Relaxed structures: I41/amd Sn(100) on C2/m NbAs2(001)

5 cells of Sn(100) on 6 of NbAs2(001), with [01-1] along [010]; the film is strained by +4.1% and −1.2% in the plane and −1.3% along its normal. The learned potential PET-MAD placed the film on the substrate, for up to three pairs of terminations. DFT then relaxed up to 6 Å on each side of the interface, with the rest of the substrate held and the rest of the film rigid, and the same atoms of each slab alone.

The interface (As48Nb24Sn40), relaxed in r2SCAN+rVV10:
112
Lattice="-6.809 0 0 -1.7023 -14.0428 0 0 0 35.84" pbc="T T F"
As -6.808 -13.319 6.56
As -3.403 -13.319 6.56
As -5.106 -8.638 6.56
As -1.701 -8.638 6.56
As -6.808 -3.958 6.56
As -3.403 -3.958 6.56
As -5.106 -11.617 7.018
As -1.701 -11.617 7.018
As -6.808 -6.936 7.018
As -3.403 -6.936 7.018
As -5.106 -2.255 7.018
As -1.701 -2.255 7.018
Nb -6.81 -12.405 9.041
Nb -3.406 -12.405 9.041
Nb -5.108 -7.724 9.041
Nb -1.703 -7.724 9.041
Nb -6.81 -3.043 9.041
Nb -3.406 -3.043 9.041
As -6.807 -9.733 9.554
As -3.402 -9.733 9.554
As -5.105 -5.052 9.554
As -1.7 -5.052 9.554
As -6.807 -0.371 9.554
As -3.402 -0.371 9.554
As -5.11 -11.908 11.113
As -1.705 -11.908 11.113
As -6.812 -7.227 11.113
As -3.407 -7.227 11.113
As -5.11 -2.546 11.113
As -1.705 -2.546 11.113
Nb -6.809 -13.928 11.67
Nb -3.405 -13.928 11.67
Nb -5.107 -9.247 11.67
Nb -1.702 -9.247 11.67
Nb -6.809 -4.566 11.67
Nb -3.405 -4.566 11.67
As -6.809 -10.08 13.543
As -3.405 -10.08 13.543
As -5.107 -5.399 13.543
As -1.702 -5.399 13.543
As -6.809 -0.718 13.543
As -3.405 -0.718 13.543
As -6.8 -12.512 13.943
As -3.397 -12.513 13.943
As -5.127 -7.816 13.905
As -1.724 -7.816 13.905
As -6.809 -3.149 13.938
As -3.403 -3.148 13.937
Nb -1.689 -13.341 15.849
Nb -6.841 -8.663 15.762
Nb -3.436 -8.666 15.765
Nb -5.101 -3.995 15.83
Nb -1.699 -3.992 15.833
Nb -5.096 -13.34 15.851
As -5.145 -10.667 16.422
As -1.744 -10.668 16.421
As -6.815 -5.992 16.442
As -3.41 -5.993 16.445
As -5.075 -1.308 16.445
As -1.674 -1.309 16.441
As -5.161 -8.07 17.777
As -1.751 -8.069 17.776
As -3.382 -12.742 17.938
As -6.8 -3.428 17.861
As -3.403 -3.439 17.883
As -6.785 -12.75 17.976
Nb -6.872 -9.995 18.402
Nb -3.469 -9.982 18.412
Nb -6.757 -0.731 18.444
Nb -5.113 -5.489 18.497
Nb -1.703 -5.485 18.494
Nb -3.353 -0.743 18.456
Sn -6.984 -7.475 20.245
Sn -3.565 -7.493 20.25
Sn -1.567 -2.015 20.499
Sn -4.97 -1.801 20.577
Sn -5.3 -10.498 20.686
Sn -1.854 -10.497 20.675
Sn -3.238 -4.565 20.822
Sn -6.575 -4.461 20.804
Sn -4.736 -13.268 20.896
Sn -1.69 -13.381 21.023
Sn -7.611 -7.746 23.278
Sn -3.853 -7.093 23.296
Sn -0.858 -1.516 23.444
Sn -2.563 -10.268 23.504
Sn -5.542 -9.905 23.514
Sn -4.754 -2.31 23.52
Sn -6.21 -5.107 23.616
Sn -7.562 -12.593 23.702
Sn -2.423 -4.295 23.659
Sn -4.841 -13.726 23.789
Sn -7.987 -13.512 26.466
Sn -4.046 -12.67 26.475
Sn -6.285 -10.704 26.466
Sn -2.344 -9.862 26.475
Sn -4.582 -7.895 26.466
Sn -7.45 -7.053 26.475
Sn -2.88 -5.086 26.466
Sn -5.748 -4.245 26.475
Sn -1.178 -2.278 26.466
Sn -4.046 -1.436 26.475
Sn -4.548 -13.418 29.318
Sn -7.511 -12.775 29.311
Sn -2.846 -10.61 29.318
Sn -5.808 -9.966 29.311
Sn -1.144 -7.801 29.318
Sn -4.106 -7.158 29.311
Sn -6.25 -4.993 29.318
Sn -2.404 -4.349 29.311
Sn -4.548 -2.184 29.318
Sn -0.702 -1.541 29.311

The strained slab of I41/amd Sn(100) alone (Sn40), relaxed in r2SCAN+rVV10:
40
Lattice="-6.809 0 0 -1.7023 -14.0428 0 0 0 21.6" pbc="T T F"
Sn -3.846 -12.154 6.604
Sn -6.668 -11.238 6.605
Sn -2.143 -9.342 6.607
Sn -4.965 -8.428 6.605
Sn -7.249 -6.535 6.605
Sn -3.262 -5.621 6.604
Sn -5.546 -3.728 6.606
Sn -1.559 -2.814 6.607
Sn -3.842 -0.919 6.605
Sn -6.665 -0.003 6.604
Sn -4.686 -13.544 9.23
Sn -7.533 -12.662 9.231
Sn -2.985 -10.736 9.23
Sn -5.831 -9.853 9.23
Sn -1.282 -7.925 9.23
Sn -4.128 -7.045 9.23
Sn -6.389 -5.119 9.23
Sn -2.426 -4.238 9.23
Sn -4.685 -2.311 9.229
Sn -0.722 -1.428 9.23
Sn -8.078 -13.527 12.155
Sn -4.137 -12.685 12.164
Sn -6.375 -10.718 12.155
Sn -2.434 -9.876 12.164
Sn -4.673 -7.91 12.155
Sn -7.541 -7.068 12.164
Sn -2.971 -5.101 12.155
Sn -5.839 -4.259 12.164
Sn -1.269 -2.293 12.155
Sn -4.137 -1.451 12.164
Sn -4.639 -13.433 15.007
Sn -7.602 -12.79 15
Sn -2.937 -10.625 15.007
Sn -5.899 -9.981 15
Sn -1.234 -7.816 15.007
Sn -4.197 -7.173 15
Sn -6.341 -5.008 15.007
Sn -2.495 -4.364 15
Sn -4.639 -2.199 15.007
Sn -0.793 -1.556 15

The interface (As48Nb24Sn40), relaxed in r2SCAN+rVV10:
112
Lattice="-6.809 0 0 -1.7023 -14.0428 0 0 0 38.4" pbc="T T F"
As -5.106 -10.905 7.494
As -1.702 -10.905 7.494
As -6.808 -6.224 7.494
As -3.404 -6.224 7.494
As -5.106 -1.543 7.494
As -1.702 -1.543 7.494
Nb -6.808 -12.403 8.885
Nb -3.403 -12.403 8.885
Nb -5.106 -7.722 8.885
Nb -1.701 -7.722 8.885
Nb -6.808 -3.041 8.885
Nb -3.403 -3.041 8.885
As -6.806 -9.748 9.439
As -3.401 -9.748 9.439
As -5.103 -5.067 9.439
As -1.699 -5.067 9.439
As -6.806 -0.386 9.439
As -3.401 -0.386 9.439
As -5.107 -11.912 10.983
As -1.702 -11.912 10.983
As -6.809 -7.232 10.983
As -3.404 -7.232 10.983
As -5.107 -2.551 10.983
As -1.702 -2.551 10.983
Nb -6.808 -13.923 11.576
Nb -3.404 -13.923 11.576
Nb -5.106 -9.242 11.576
Nb -1.701 -9.242 11.576
Nb -6.808 -4.561 11.576
Nb -3.403 -4.561 11.576
As -6.809 -10.08 13.44
As -3.405 -10.08 13.44
As -5.107 -5.399 13.44
As -1.702 -5.399 13.44
As -6.809 -0.718 13.44
As -3.405 -0.718 13.44
As -6.809 -12.492 13.828
As -3.405 -12.492 13.828
As -5.107 -7.811 13.828
As -1.702 -7.811 13.828
As -6.809 -3.13 13.828
As -3.405 -3.13 13.828
Nb -5.11 -13.325 15.64
Nb -1.709 -13.324 15.666
Nb -6.809 -8.627 15.727
Nb -3.406 -8.635 15.713
Nb -5.098 -3.957 15.713
Nb -1.688 -3.955 15.735
As -5.105 -10.633 16.304
As -1.71 -10.647 16.285
As -6.794 -5.962 16.348
As -5.123 -1.29 16.317
As -1.697 -1.285 16.315
As -3.386 -5.971 16.365
As -3.446 -12.711 17.635
As -6.793 -12.716 17.669
As -5.1 -8.077 17.82
As -1.716 -8.094 17.821
As -6.776 -3.334 17.798
As -3.395 -3.342 17.792
Nb -3.424 -0.646 18.338
Nb -6.84 -10.157 18.362
Nb -3.401 -10.16 18.37
Nb -5.074 -5.397 18.405
Nb -1.662 -5.363 18.425
Nb -6.817 -0.549 18.376
As -1.732 -11.759 19.688
As -5.066 -11.139 20.119
As -1.729 -1.202 20.145
As -6.699 -6.276 20.191
As -3.433 -5.909 20.334
As -5.105 -1.044 20.267
Sn -7.279 -8.813 20.832
Sn -1.321 -3.736 20.794
Sn -5.982 -13.043 21.848
Sn -2.861 -7.879 22.07
Sn -5.913 -2.467 22.37
Sn -1.79 -11.757 22.454
Sn -5.068 -9.671 22.543
Sn -3.578 -4.12 22.594
Sn -1.727 -0.245 22.629
Sn -6.266 -5.795 23.001
Sn -1.994 -7.138 24.852
Sn -2.432 -2.083 24.972
Sn -7.496 -10.542 25.059
Sn -5.336 -1.3 25.099
Sn -3.619 -9.846 25.226
Sn -5.295 -12.575 25.258
Sn -5.863 -7.816 25.251
Sn -4.087 -5.114 25.349
Sn -6.966 -3.981 25.315
Sn -2.376 -13.284 25.364
Sn -5.831 -13.353 28.087
Sn -1.89 -12.511 28.096
Sn -4.129 -10.545 28.087
Sn -6.997 -9.703 28.096
Sn -2.426 -7.736 28.087
Sn -5.294 -6.894 28.096
Sn -0.724 -4.928 28.087
Sn -3.592 -4.086 28.096
Sn -5.831 -2.119 28.087
Sn -1.89 -1.277 28.096
Sn -2.392 -13.26 30.939
Sn -5.355 -12.616 30.933
Sn -7.499 -10.451 30.939
Sn -3.653 -9.808 30.933
Sn -5.797 -7.643 30.939
Sn -1.95 -6.999 30.933
Sn -4.094 -4.834 30.939
Sn -7.057 -4.191 30.933
Sn -2.392 -2.025 30.939
Sn -5.355 -1.382 30.933

The interface (As48Nb24Sn40), relaxed in r2SCAN+rVV10:
112
Lattice="-6.809 0 0 -1.7023 -14.0428 0 0 0 35.84" pbc="T T F"
As -6.819 -12.871 6.572
As -3.414 -12.871 6.572
As -5.117 -8.19 6.572
As -1.712 -8.19 6.572
As -6.819 -3.509 6.572
As -3.414 -3.509 6.572
Nb -5.107 -10.761 6.91
Nb -1.703 -10.761 6.91
Nb -6.809 -6.08 6.91
Nb -3.405 -6.08 6.91
Nb -5.107 -1.399 6.91
Nb -1.703 -1.399 6.91
As -6.81 -11.028 8.793
As -3.405 -11.028 8.793
As -5.107 -6.347 8.793
As -1.703 -6.347 8.793
As -6.81 -1.666 8.793
As -3.405 -1.666 8.793
Nb -5.108 -13.117 8.954
Nb -1.703 -13.117 8.954
Nb -6.81 -8.437 8.954
Nb -3.405 -8.437 8.954
Nb -5.108 -3.756 8.954
Nb -1.703 -3.756 8.954
As -6.81 -13.895 10.886
As -3.406 -13.895 10.886
As -5.108 -9.214 10.886
As -1.703 -9.214 10.886
As -6.81 -4.533 10.886
As -3.406 -4.533 10.886
As -5.107 -11.659 11.291
As -1.702 -11.659 11.291
As -6.809 -6.978 11.291
As -3.405 -6.978 11.291
As -5.107 -2.297 11.291
As -1.702 -2.297 11.291
Nb -6.809 -12.492 13.163
Nb -3.405 -12.492 13.163
Nb -5.107 -7.811 13.163
Nb -1.702 -7.811 13.163
Nb -6.809 -3.13 13.163
Nb -3.405 -3.13 13.163
As -3.38 -9.828 13.743
As -6.806 -9.819 13.755
As -5.121 -5.14 13.764
As -1.712 -5.131 13.772
As -3.411 -0.459 13.813
As -6.812 -0.45 13.82
As -5.1 -11.895 15.183
As -1.7 -11.906 15.241
As -6.801 -7.223 15.221
As -3.395 -7.214 15.172
As -1.727 -2.55 15.233
As -5.121 -2.536 15.206
Nb -5.059 -9.234 15.784
Nb -1.672 -9.246 15.843
Nb -6.827 -4.574 15.842
Nb -3.461 -4.574 15.836
Nb -6.799 -13.896 15.912
Nb -3.439 -13.935 15.913
As -3.375 -10.247 17.497
As -6.717 -9.951 17.648
As -1.756 -5.371 17.649
As -5.197 -5.541 17.688
As -3.418 -0.891 17.68
As -6.819 -0.662 17.741
As -6.388 -12.296 18.027
As -6.627 -3.044 18.008
As -4.562 -7.949 18.104
As -2.05 -7.748 18.053
As -3.883 -3.29 18.15
As -3.865 -12.515 18.237
Sn -1.743 -3.816 19.993
Sn -5.447 -9.383 20.329
Sn -6.126 -5.61 20.546
Sn -1.295 -8.105 20.644
Sn -0.231 -0.604 20.564
Sn -3.178 -0.472 20.559
Sn -6.922 -12.292 20.707
Sn -2.737 -10.803 20.654
Sn -5.074 -2.753 20.898
Sn -3.433 -6.287 21.354
Sn -4.672 -8.324 23.341
Sn -3.425 -11.846 23.427
Sn -6.294 -11.018 23.528
Sn -7.947 -13.73 23.643
Sn -6.654 -6.144 23.585
Sn -1.073 -2.412 23.563
Sn -1.825 -9.158 23.702
Sn -5.096 -3.483 23.746
Sn -3.407 -0.593 23.682
Sn -2.568 -5.047 23.789
Sn -4.481 -13.697 26.473
Sn -6.72 -11.73 26.464
Sn -2.779 -10.888 26.473
Sn -5.018 -8.921 26.464
Sn -1.076 -8.079 26.473
Sn -3.315 -6.113 26.464
Sn -6.183 -5.271 26.473
Sn -1.613 -3.304 26.464
Sn -4.481 -2.462 26.473
Sn -6.72 -0.496 26.464
Sn -7.946 -13.801 29.309
Sn -3.281 -11.636 29.316
Sn -6.244 -10.993 29.309
Sn -1.579 -8.828 29.316
Sn -4.541 -8.184 29.309
Sn -6.686 -6.019 29.316
Sn -2.839 -5.376 29.309
Sn -4.983 -3.211 29.316
Sn -1.137 -2.567 29.309
Sn -3.281 -0.402 29.316
